Relaxed structures from a DFT study of Mn on Ga's site at the threading mixed (a+c) dislocation in GaN (P63mc)

They can include metastable forms and reference structures, such as a clean host or a free molecule. Learned potentials proposed many of the starting structures, and made any amorphous part.

The defect in the dipole's cell (Ga335MnN336, charge +1, net moment 3 μB), relaxed in r2SCAN:
672
Lattice="19.2073 -19.3712 2.4399 18.9034 19.3712 -3.2153 0 0 10.3674" pbc="T T T"
N 21.713 9.212 -1.772
N 16.96 11.996 -1.844
N 23.344 11.992 -1.788
N 15.556 14.838 -1.77
N 20.179 11.98 -1.745
Ga 13.675 10.159 -1.55
N 18.778 14.758 -1.638
N 21.945 14.758 -1.625
Ga 28.04 7.448 -1.51
Ga 26.452 10.162 -1.372
N 20.65 17.536 -1.411
N 17.48 17.578 -1.398
Ga 16.898 10.111 -1.265
Ga 15.35 12.935 -1.283
Ga 24.913 7.423 -1.202
Ga 23.304 10.155 -1.176
Ga 24.946 12.914 -1.182
Ga 26.617 4.715 -1.129
Ga 18.549 7.346 -1.138
Ga 21.759 7.384 -1.084
Ga 20.122 10.126 -1.141
Ga 18.593 12.887 -1.106
Ga 21.788 12.903 -1.079
Ga 20.334 4.611 -0.915
Ga 23.509 4.645 -0.941
Ga 17.274 15.705 -0.945
Ga 20.405 15.673 -0.915
Ga 28.59 2.088 -0.794
Ga 25.454 1.914 -0.702
Ga 19.123 18.463 -0.682
Ga 35.345 0.985 -0.604
Ga 32.201 1.26 -0.591
Ga 19.138 1.822 -0.628
Ga 22.297 1.866 -0.639
Ga 30.3 -0.513 -0.476
Ga 27.328 -0.8 -0.356
N 32.568 4.782 -0.374
Ga 24.201 -0.886 -0.34
N 7.082 4.644 -0.281
Ga 12.851 0.54 -0.128
Ga 34.169 3.788 -0.104
N 10.355 4.58 -0.114
N 8.862 7.402 -0.07
Ga 9.886 0.843 0.031
Ga 6.74 0.914 0.043
Ga 29.329 -3.511 0.092
Ga 3.578 0.922 0.062
N 10.523 10.217 0.087
N 12.118 7.333 0.215
Ga 16.784 -3.8 0.31
Ga 5.448 3.699 0.266
Ga 8.657 3.667 0.331
N 29.548 4.802 0.264
N 13.713 4.415 0.397
Ga 7.21 6.472 0.45
N 27.977 7.471 0.43
N 13.723 10.19 0.422
Ga 11.928 3.577 0.555
Ga 10.427 6.416 0.635
N 15.328 7.288 0.591
N 26.405 10.184 0.572
Ga 31.243 -6.338 0.689
N 12.2 -4.773 0.721
Ga 31.185 4.098 0.713
N 24.89 7.417 0.744
N 16.92 10.122 0.7
N 15.387 12.972 0.683
Ga 15.393 -6.588 0.827
N 26.592 4.689 0.813
N 18.566 7.33 0.825
N 20.118 10.133 0.816
N 23.279 10.167 0.774
N 24.897 12.947 0.767
N 10.641 -7.438 0.88
N 17.129 4.507 0.926
Ga 29.602 6.61 0.881
N 21.76 7.374 0.87
Ga 12.078 9.208 0.861
N 18.581 12.917 0.853
N 21.756 12.928 0.875
N 20.363 4.58 1.045
N 23.523 4.62 1.01
Ga 13.671 6.29 1.015
N 17.166 15.725 1.008
N 20.343 15.706 1.04
N 33.535 -1.592 1.059
Ga 28.017 9.275 1.058
Ga 13.702 12.053 1.077
N 7.552 -7.389 1.235
Ga 13.842 -4.064 1.18
N 28.653 2.01 1.156
Ga 15.279 9.171 1.194
Ga 12.274 -6.584 1.33
N 9.228 -4.666 1.265
N 32.253 1.334 1.349
N 16.012 1.637 1.35
N 19.168 1.78 1.331
N 22.332 1.832 1.318
N 25.498 1.873 1.257
Ga 26.5 6.533 1.312
Ga 24.881 9.248 1.341
N 19.061 18.496 1.27
N 30.307 -0.524 1.443
N 35.38 1.058 1.356
Ga 28.189 3.838 1.405
Ga 16.953 6.399 1.405
Ga 18.517 9.193 1.411
Ga 16.951 11.967 1.37
Ga 23.348 11.99 1.446
Ga 10.691 -9.24 1.496
N 6.17 -4.609 1.499
Ga 33.574 -3.381 1.534
Ga 20.192 6.447 1.549
Ga 23.372 6.477 1.518
Ga 21.722 9.221 1.459
Ga 20.171 11.97 1.482
Ga 15.526 14.764 1.504
N 11.204 -1.985 1.561
N 24.237 -0.925 1.614
N 27.372 -0.852 1.592
Ga 15.612 3.507 1.589
Ga 18.743 14.737 1.6
Ga 21.924 14.744 1.608
N 8.065 -1.849 1.685
N 14.763 -1.364 1.7
N 17.9 -1.059 1.716
N 21.076 -0.966 1.651
Ga 18.812 3.65 1.742
Ga 25.135 3.732 1.677
Ga 9.166 -6.504 1.778
Ga 10.832 -3.822 1.846
N 4.908 -1.831 1.768
Ga 35.213 -0.792 1.803
N 12.834 0.571 1.801
Ga 21.997 3.696 1.764
N 34.143 3.871 1.83
Ga 17.462 17.542 1.83
Ga 20.625 17.515 1.819
N 23.02 -3.712 1.926
Ga 32.11 -0.56 1.935
N 19.865 -3.751 2.009
N 26.225 -3.67 1.951
N 3.604 0.945 2.017
N 6.764 0.942 1.998
N 9.902 0.885 1.983
Ga 23.968 0.95 2.034
Ga 27.157 1.035 1.978
Ga 30.369 1.511 2.038
N 23.072 -14.724 2.127
N 24.809 -6.459 2.148
Ga 7.775 -3.707 2.135
N 29.509 -3.554 2.055
Ga 17.67 0.828 2.1
Ga 20.805 0.909 2.07
N 19.903 -14.721 2.2
N 24.828 -11.967 2.247
N 21.616 -6.489 2.175
N 16.765 -3.883 2.246
Ga 14.655 0.577 2.247
Ga 33.857 2.025 2.154
N 5.474 3.723 2.224
N 21.63 -11.98 2.269
N 23.266 -9.226 2.25
N 26.485 -9.195 2.304
N 28.053 -6.396 2.285
Ga 4.65 -3.691 2.263
Ga 29.051 -1.667 2.316
N 8.689 3.703 2.293
N 16.783 -14.659 2.395
N 18.473 -11.97 2.433
N 20.089 -9.248 2.353
N 18.468 -6.54 2.364
Ga 19.55 -1.885 2.43
Ga 22.709 -1.84 2.367
Ga 25.873 -1.788 2.352
Ga 12.881 -1.402 2.403
Ga 9.713 -1.001 2.385
N 7.234 6.492 2.41
Ga 19.619 -18.447 2.546
Ga 16.389 -2.037 2.527
Ga 3.369 -0.919 2.503
Ga 6.533 -0.928 2.456
N 11.964 3.602 2.515
N 31.062 3.748 2.525
N 16.933 -9.258 2.615
Ga 24.654 -4.583 2.641
N 10.465 6.436 2.602
Ga 21.481 -15.68 2.733
N 31.349 -6.266 2.669
Ga 21.481 -4.624 2.675
Ga 27.924 -4.49 2.73
Ga 11.568 1.702 2.713
Ga 8.392 1.821 2.726
Ga 2.062 1.854 2.748
Ga 5.224 1.854 2.718
N 15.333 -11.937 2.753
Ga 23.23 -7.371 2.828
N 15.335 -6.56 2.766
Ga 18.381 -4.685 2.849
N 29.543 6.537 2.82
N 12.116 9.205 2.833
Ga 18.341 -15.67 2.851
Ga 20.063 -12.916 2.944
Ga 23.223 -12.905 2.852
Ga 21.693 -10.152 2.932
Ga 24.87 -10.124 2.901
Ga 20.082 -7.411 2.941
Ga 26.433 -7.323 2.874
Ga 7.104 4.617 2.941
Ga 32.667 4.684 2.876
Ga 28.079 -10.109 3.025
N 13.784 -9.241 3.008
N 13.723 -3.777 2.997
N 13.733 6.303 2.993
N 27.968 9.242 2.999
Ga 18.549 -10.162 3.115
Ga 29.667 -7.262 3.11
Ga 10.362 4.535 3.098
Ga 8.85 7.382 3.146
N 13.714 12.075 3.056
Ga 16.938 -12.883 3.182
N 12.201 -11.896 3.199
Ga 16.963 -7.44 3.229
N 15.306 9.176 3.166
N 12.211 -6.527 3.269
Ga 15.313 -4.721 3.322
N 33.198 -3.515 3.348
N 28.096 3.738 3.344
N 26.446 6.485 3.256
N 24.852 9.231 3.288
Ga 10.484 10.196 3.294
N 16.959 11.993 3.337
Ga 15.41 -10.142 3.445
N 10.634 -9.207 3.437
Ga 31.411 -4.428 3.355
N 16.977 6.382 3.371
Ga 12.078 7.3 3.425
N 18.526 9.194 3.372
N 21.712 9.213 3.412
N 20.175 11.983 3.439
N 23.341 11.994 3.396
N 15.491 14.834 3.449
N 15.537 3.523 3.523
Ga 29.693 4.746 3.51
N 20.18 6.426 3.506
N 23.338 6.446 3.468
Ga 13.83 -12.798 3.596
N 25.07 3.677 3.624
Ga 13.753 4.418 3.634
Ga 13.675 10.161 3.632
N 18.74 14.766 3.558
N 21.932 14.761 3.562
Ga 13.837 -7.445 3.666
N 9.104 -6.462 3.721
N 35.136 -0.804 3.748
N 18.766 3.621 3.7
N 21.946 3.654 3.718
Ga 28.039 7.449 3.674
N 10.735 -3.737 3.782
Ga 15.294 7.288 3.802
Ga 26.451 10.162 3.811
N 20.64 17.535 3.774
N 17.464 17.567 3.784
Ga 12.263 -10.106 3.867
N 32.098 -0.577 3.862
N 27.091 0.973 3.937
Ga 16.898 10.11 3.919
Ga 15.348 12.929 3.903
Ga 12.349 -4.727 3.967
N 17.62 0.788 4.049
N 20.751 0.86 4.023
N 23.906 0.896 3.989
N 30.3 1.353 3.975
Ga 18.549 7.346 4.046
Ga 24.913 7.423 3.982
Ga 20.121 10.128 4.043
Ga 23.303 10.156 4.008
Ga 24.944 12.915 4.002
Ga 10.708 -7.416 4.125
N 7.704 -3.657 4.081
N 33.848 2.09 4.102
Ga 17.082 4.554 4.139
Ga 26.617 4.715 4.055
Ga 21.759 7.385 4.099
Ga 18.585 12.892 4.077
Ga 21.784 12.904 4.106
N 4.589 -3.651 4.214
N 14.617 0.55 4.179
Ga 23.51 4.645 4.242
Ga 17.177 15.698 4.229
N 22.658 -1.892 4.321
N 25.825 -1.846 4.306
N 28.98 -1.766 4.275
Ga 33.5 -1.686 4.317
N 12.825 -1.324 4.339
N 9.651 -0.948 4.344
Ga 20.335 4.611 4.269
Ga 20.379 15.672 4.268
N 19.499 -1.94 4.384
N 6.47 -0.881 4.411
Ga 28.592 2.088 4.391
N 19.644 -18.415 4.502
Ga 7.579 -7.387 4.476
Ga 9.258 -4.691 4.51
N 16.386 -2.115 4.477
N 3.309 -0.88 4.456
Ga 22.299 1.864 4.544
Ga 25.458 1.911 4.481
Ga 19.102 18.454 4.5
N 21.43 -4.665 4.626
N 24.623 -4.621 4.598
Ga 35.355 0.994 4.594
Ga 32.205 1.267 4.598
Ga 15.987 1.711 4.573
Ga 19.139 1.822 4.556
N 21.499 -15.657 4.686
Ga 6.163 -4.623 4.736
N 27.902 -4.547 4.7
Ga 30.309 -0.513 4.702
N 11.503 1.788 4.671
N 2.007 1.89 4.701
N 5.176 1.893 4.672
N 8.35 1.87 4.683
N 18.349 -15.633 4.8
N 23.233 -12.889 4.806
N 23.211 -7.388 4.782
N 26.441 -7.34 4.838
N 18.305 -4.743 4.793
Ga 11.152 -2.071 4.795
Ga 24.21 -0.889 4.844
Ga 27.351 -0.811 4.821
N 32.567 4.782 4.811
N 20.056 -12.899 4.893
N 21.679 -10.151 4.882
N 24.878 -10.12 4.858
N 20.038 -7.431 4.888
Ga 8.034 -1.882 4.912
Ga 14.734 -1.283 4.938
Ga 17.879 -0.997 4.938
Ga 21.051 -0.927 4.878
N 7.083 4.644 4.903
N 28.108 -10.107 4.99
Ga 4.881 -1.853 4.997
N 16.908 -12.86 5.123
N 18.513 -10.162 5.06
N 29.716 -7.28 5.087
Ga 12.851 0.54 5.056
Ga 34.17 3.792 5.081
N 10.355 4.58 5.069
N 8.862 7.4 5.113
N 16.895 -7.473 5.171
Ga 19.851 -3.711 5.241
Ga 22.994 -3.677 5.151
Ga 26.19 -3.632 5.163
Ga 9.887 0.843 5.215
Ga 3.58 0.923 5.247
Ga 6.741 0.914 5.227
Ga 18.119 -17.485 5.268
N 15.196 -4.814 5.259
N 31.302 -4.386 5.302
N 10.522 10.215 5.266
Ga 19.961 -14.748 5.435
Ga 23.112 -14.747 5.357
N 15.353 -10.162 5.386
Ga 21.615 -6.462 5.407
Ga 24.789 -6.431 5.375
Ga 29.436 -3.528 5.38
N 29.548 4.802 5.449
N 12.118 7.333 5.399
N 13.758 -12.848 5.536
Ga 21.661 -11.988 5.502
Ga 24.838 -11.975 5.473
Ga 23.271 -9.214 5.48
Ga 26.468 -9.189 5.526
Ga 28.01 -6.372 5.504
Ga 16.786 -3.8 5.493
Ga 5.449 3.698 5.45
Ga 8.657 3.667 5.514
Ga 16.86 -14.701 5.637
Ga 20.115 -9.238 5.59
N 13.761 -7.481 5.606
Ga 18.489 -6.511 5.604
N 13.714 4.415 5.581
Ga 7.209 6.471 5.633
N 27.977 7.472 5.614
N 13.722 10.186 5.606
Ga 18.525 -11.984 5.673
Ga 11.928 3.577 5.739
N 12.2 -10.138 5.806
Ga 10.427 6.415 5.819
N 15.328 7.287 5.775
N 26.405 10.184 5.756
Ga 16.98 -9.267 5.857
Ga 31.262 -6.291 5.882
N 12.2 -4.773 5.904
Ga 31.183 4.096 5.898
N 24.89 7.418 5.927
N 16.92 10.122 5.885
N 15.387 12.962 5.869
Ga 15.397 -11.972 5.995
Ga 15.394 -6.587 6.011
N 26.592 4.689 5.997
N 18.566 7.33 6.009
Ga 12.078 9.207 6.045
N 20.117 10.134 6
N 23.279 10.167 5.957
N 18.579 12.915 6.037
N 24.896 12.947 5.951
N 10.641 -7.438 6.064
N 17.129 4.507 6.11
Ga 29.602 6.61 6.065
N 21.76 7.374 6.053
N 21.755 12.929 6.059
N 20.362 4.581 6.229
N 23.522 4.622 6.193
Ga 13.672 6.289 6.198
Ga 28.017 9.275 6.242
N 17.135 15.724 6.187
N 20.332 15.705 6.222
Ga 13.84 -9.269 6.252
N 33.487 -1.692 6.269
N 28.65 2.008 6.341
Ga 13.711 12.047 6.268
Ga 12.269 -11.931 6.443
N 7.551 -7.388 6.419
N 9.227 -4.666 6.449
Ga 13.842 -4.064 6.363
Ga 33.092 -3.575 6.446
N 25.493 1.875 6.439
Ga 15.28 9.17 6.377
Ga 12.274 -6.584 6.513
N 35.364 1.018 6.549
N 32.248 1.315 6.536
N 16.012 1.637 6.533
N 19.167 1.78 6.515
N 22.33 1.833 6.501
Ga 26.5 6.533 6.496
Ga 24.881 9.249 6.525
N 19.05 18.492 6.453
N 30.289 -0.534 6.625
Ga 28.19 3.837 6.589
Ga 16.953 6.398 6.589
Ga 18.516 9.193 6.594
Ga 21.721 9.222 6.642
Ga 16.95 11.97 6.556
Ga 23.347 11.99 6.629
Ga 15.461 14.786 6.615
Ga 10.69 -9.24 6.68
N 6.165 -4.608 6.683
N 11.203 -1.985 6.745
Ga 20.191 6.448 6.733
Ga 23.371 6.478 6.702
Ga 20.17 11.971 6.665
N 21.073 -0.965 6.834
N 24.23 -0.923 6.797
N 27.355 -0.845 6.77
Ga 15.611 3.507 6.772
Ga 18.723 14.738 6.767
Ga 21.917 14.745 6.789
N 8.063 -1.849 6.869
N 14.762 -1.364 6.884
N 17.899 -1.058 6.9
Ga 18.811 3.651 6.925
Ga 21.996 3.697 6.948
Ga 25.133 3.733 6.86
Ga 9.165 -6.504 6.962
Ga 10.832 -3.822 7.03
N 4.904 -1.832 6.952
Ga 35.156 -0.86 6.974
N 12.833 0.571 6.985
N 34.143 3.86 7.013
Ga 17.448 17.535 7.004
Ga 20.618 17.514 6.999
N 23.011 -3.711 7.107
N 26.197 -3.672 7.122
Ga 32.099 -0.591 7.103
N 18.059 -17.452 7.221
N 19.862 -3.751 7.192
N 3.601 0.943 7.201
N 6.763 0.941 7.181
N 9.901 0.885 7.166
Ga 23.964 0.951 7.217
Ga 27.148 1.039 7.158
Ga 30.363 1.49 7.218
N 23.073 -14.723 7.311
N 24.805 -6.461 7.332
Ga 7.772 -3.707 7.319
N 29.422 -3.54 7.303
Ga 17.669 0.828 7.283
Ga 20.803 0.909 7.253
Ga 33.853 2.01 7.333
N 19.905 -14.719 7.384
N 24.828 -11.968 7.43
N 23.265 -9.227 7.433
N 21.615 -6.489 7.359
N 16.764 -3.883 7.43
Ga 4.642 -3.691 7.447
Ga 14.654 0.577 7.43
N 5.472 3.721 7.408
N 21.63 -11.98 7.452
N 20.089 -9.248 7.537
N 26.482 -9.198 7.487
N 18.467 -6.54 7.547
N 28.045 -6.401 7.47
Ga 22.703 -1.84 7.55
Ga 25.86 -1.789 7.53
Ga 29.012 -1.659 7.506
N 8.689 3.702 7.477
N 16.785 -14.656 7.58
N 18.474 -11.969 7.617
Ga 19.547 -1.885 7.613
Ga 12.881 -1.402 7.587
Ga 9.711 -1.001 7.569
Ga 6.53 -0.929 7.64
N 7.231 6.488 7.593
Ga 19.624 -18.445 7.732
Ga 16.388 -2.036 7.711
Ga 3.362 -0.921 7.687
N 11.964 3.601 7.698
N 31.063 3.747 7.709
N 16.933 -9.257 7.799
Ga 24.635 -4.585 7.821
N 10.464 6.434 7.785
Ga 21.482 -15.679 7.917
N 15.333 -11.937 7.937
N 15.335 -6.56 7.949
N 31.352 -6.283 7.883
Ga 21.475 -4.624 7.858
Ga 27.86 -4.492 7.915
Ga 11.568 1.702 7.897
Ga 2.056 1.85 7.931
Ga 8.391 1.82 7.91
Ga 5.221 1.853 7.901
Ga 18.344 -15.666 8.037
Ga 23.223 -12.906 8.036
Ga 23.226 -7.373 8.012
Ga 18.379 -4.685 8.032
N 29.544 6.536 8.003
N 12.115 9.203 8.018
Ga 20.063 -12.915 8.129
Ga 21.692 -10.153 8.116
Ga 24.868 -10.126 8.085
Ga 20.081 -7.411 8.125
Ga 26.426 -7.328 8.058
Ga 7.102 4.615 8.125
Ga 32.669 4.681 8.058
Ga 28.076 -10.113 8.206
N 13.783 -9.24 8.192
N 13.723 -3.777 8.181
N 13.734 6.302 8.176
N 27.969 9.241 8.183
N 13.717 12.079 8.237
Ga 18.549 -10.161 8.299
Ga 29.648 -7.276 8.307
Ga 10.361 4.533 8.282
Ga 8.846 7.376 8.33
N 15.306 9.177 8.349
Ga 16.938 -12.881 8.366
N 12.201 -11.895 8.383
Ga 16.963 -7.44 8.412
N 33.039 -3.634 8.446
N 26.447 6.485 8.439
N 12.211 -6.527 8.453
Ga 15.312 -4.721 8.506
Mn 31.291 -4.445 8.456
N 28.096 3.739 8.529
N 24.853 9.23 8.471
Ga 10.472 10.177 8.482
Ga 15.41 -10.142 8.629
N 10.634 -9.207 8.621
N 16.977 6.382 8.554
Ga 12.078 7.298 8.609
N 18.526 9.195 8.556
N 15.537 3.523 8.707
Ga 29.695 4.744 8.693
N 20.18 6.426 8.69
N 23.338 6.446 8.652
Ga 13.829 -12.797 8.78
Ga 13.836 -7.444 8.849
N 25.069 3.679 8.807
Ga 13.753 4.418 8.818
N 9.104 -6.462 8.905
N 35.11 -0.832 8.925
N 18.765 3.622 8.883
N 21.945 3.655 8.902
N 10.734 -3.737 8.965
N 32.078 -0.592 9.04
Ga 15.294 7.288 8.986
Ga 12.263 -10.105 9.051
N 27.086 0.977 9.12
Ga 12.348 -4.727 9.15
N 17.619 0.789 9.232
N 20.749 0.861 9.207
N 23.903 0.898 9.173
N 30.296 1.348 9.157
Ga 10.707 -7.416 9.309
N 7.703 -3.657 9.265
N 33.842 2.083 9.282
Ga 17.082 4.554 9.323
N 4.585 -3.651 9.397
N 14.616 0.55 9.363
N 22.651 -1.891 9.504
N 25.811 -1.844 9.488
N 28.95 -1.741 9.467
Ga 33.466 -1.716 9.47
N 12.824 -1.324 9.522
N 9.65 -0.948 9.528
N 19.495 -1.939 9.568
N 3.305 -0.881 9.64
N 6.468 -0.881 9.595
N 19.638 -18.422 9.687
Ga 7.579 -7.386 9.66
Ga 9.257 -4.69 9.693
N 16.384 -2.115 9.661
N 21.42 -4.667 9.809
N 24.595 -4.624 9.781
Ga 15.986 1.711 9.756
N 21.496 -15.66 9.87
Ga 6.161 -4.623 9.918
N 27.806 -4.556 9.883
N 11.503 1.788 9.855
N 2.003 1.888 9.884
N 5.174 1.893 9.856
N 8.349 1.87 9.866
N 18.344 -15.645 9.986
N 23.231 -12.891 9.99
N 24.874 -10.124 10.042
N 23.204 -7.392 9.966
N 26.428 -7.349 10.021
N 18.301 -4.744 9.977
Ga 11.151 -2.071 9.978
N 20.053 -12.903 10.078
N 21.677 -10.153 10.066
N 20.035 -7.433 10.072
Ga 8.033 -1.882 10.095
Ga 14.733 -1.283 10.122
Ga 17.877 -0.997 10.122
Ga 21.047 -0.926 10.062
N 18.512 -10.164 10.244
N 28.1 -10.119 10.172
N 30.982 -4.572 10.158
Ga 4.878 -1.853 10.18
N 16.907 -12.865 10.307
N 29.684 -7.316 10.273
Ga 22.979 -3.677 10.337
Ga 18.105 -17.504 10.449
N 16.893 -7.474 10.355
N 15.194 -4.814 10.443
Ga 19.846 -3.711 10.426
Ga 26.146 -3.63 10.357
Ga 23.109 -14.75 10.54
Ga 19.957 -14.754 10.618
N 15.353 -10.164 10.57
Ga 21.611 -6.463 10.591
Ga 24.781 -6.433 10.557
N 13.76 -12.85 10.72
Ga 21.659 -11.99 10.686
Ga 24.836 -11.978 10.657
Ga 23.268 -9.217 10.664
Ga 26.463 -9.194 10.71
Ga 27.991 -6.375 10.687
Ga 16.858 -14.707 10.82
Ga 20.114 -9.239 10.774
N 13.761 -7.481 10.789
Ga 18.487 -6.511 10.788
Ga 18.524 -11.986 10.856
N 12.2 -10.139 10.99
Ga 16.98 -9.268 11.041
Ga 15.397 -11.974 11.178
Ga 13.84 -9.27 11.436
Ga 12.27 -11.933 11.626
N 18.052 -17.46 12.401
